Relaxed point defects in InYSe2 (R-3m)

Each is one defect in a periodic cell, named by the atoms that it adds and removes. Nearby atoms may have rearranged, and its site needn't be the most stable one. Unless it was free, the lattice is the bulk crystal's, which may come from another functional.

One interstitial H atom (HIn12Se24Y12, charge +1), loosely relaxed in r2SCAN:
49
Lattice="-8.2745 2.3886 -7.7183 -2.0686 -8.3603 -7.7183 -10.3431 1.1943 7.7183" pbc="T T T"
Y -10.314 -3.498 -11.687
Se -6.242 -5.981 -10.028
Se -12.372 -2.393 -10.009
Se -8.292 -2.396 -9.989
Se -10.428 -5.986 -9.944
In -16.522 -4.761 -7.811
In -10.351 -1.194 -7.805
In -2.09 -8.343 -7.726
In -4.15 -4.774 -7.725
In -8.239 -4.744 -7.555
In -12.471 -4.744 -7.474
Se -4.118 -7.155 -5.467
Se -8.284 -7.149 -5.452
Se -14.472 -3.565 -5.472
Se -10.337 -3.588 -5.47
Se -6.212 -3.579 -5.467
Se -18.6 -3.54 -5.527
Se -12.457 -0.005 -5.513
Se -8.276 0.026 -5.506
Y -6.103 1.189 -4.063
Y -10.416 1.157 -3.962
Y -14.477 -5.955 -3.854
Y -6.185 -5.966 -3.854
Y -16.554 -2.386 -3.857
Y -12.41 -2.372 -3.864
Y -8.273 -2.353 -3.877
Y -4.133 -2.373 -3.887
Y -10.333 -5.954 -3.82
Y -14.478 1.203 -3.848
Se -8.26 -4.748 -2.256
Se -10.345 -1.171 -2.299
Se -2.091 -1.186 -2.254
Se -6.207 -1.105 -2.315
Se -12.402 2.381 -2.28
Se -12.422 -4.755 -2.245
Se -14.484 -1.193 -2.25
Se -16.551 2.389 -2.232
H -7.533 1.105 -2.065
In -12.367 0.016 -0.15
In -10.342 -3.546 -0.081
In -16.555 -0.003 -0.063
In -4.164 0.031 -0.097
In -6.201 -3.565 -0.021
In -8.314 -0.083 0.346
Se -12.398 -2.349 2.216
Se -14.409 1.187 2.172
Se -8.276 -2.377 2.271
Se -10.322 1.212 2.273
Y -10.347 -1.185 3.884

One interstitial H atom (HIn12Se24Y12, atomic moments summing to 0.6 μB), loosely relaxed in r2SCAN:
49
Lattice="-8.2745 2.3886 -7.7183 -2.0686 -8.3603 -7.7183 -10.3431 1.1943 7.7183" pbc="T T T"
Y -10.365 -3.544 -11.639
Se -10.523 -5.895 -10.007
Se -6.136 -5.936 -9.989
Se -12.42 -2.374 -10.002
Se -8.293 -2.389 -10.001
H -8.822 -6.704 -9.448
In -10.349 -1.197 -7.792
In -16.578 -4.79 -7.705
In -8.287 2.383 -7.701
In -12.473 -4.752 -7.617
In -8.243 -4.798 -7.625
Se -8.283 -7.161 -5.476
Se -4.15 -7.16 -5.512
Se -18.627 -3.59 -5.465
Se -14.496 -3.58 -5.489
Se -10.353 -3.596 -5.494
Se -6.227 -3.599 -5.503
Se -12.447 -0.013 -5.515
Se -8.267 0.003 -5.481
Y -14.494 -5.968 -3.886
Y -10.354 -5.976 -3.858
Y -6.204 -5.979 -3.868
Y -16.564 -2.385 -3.878
Y -12.426 -2.387 -3.887
Y -8.29 -2.393 -3.885
Y -4.149 -2.389 -3.901
Y -14.489 1.188 -3.876
Y -10.386 1.171 -3.936
Y -6.23 1.204 -3.791
Se -12.419 -4.776 -2.274
Se -8.283 -4.782 -2.274
Se -6.221 -1.258 -2.285
Se -14.49 -1.195 -2.276
Se -10.37 -1.203 -2.29
Se -2.091 -1.194 -2.278
Se -16.568 2.378 -2.27
Se -12.432 2.376 -2.287
In -10.359 -3.588 -0.074
In -6.215 -3.592 -0.068
In -12.425 0.012 -0.109
In -4.19 0.016 -0.112
In -14.474 -3.588 -0.023
In -16.559 0.008 -0.01
In -8.275 -0.026 0.138
Se -12.411 -2.362 2.207
Se -8.285 -2.376 2.226
Se -10.335 1.199 2.231
Se -14.509 1.216 2.253
Y -10.356 -1.198 3.843
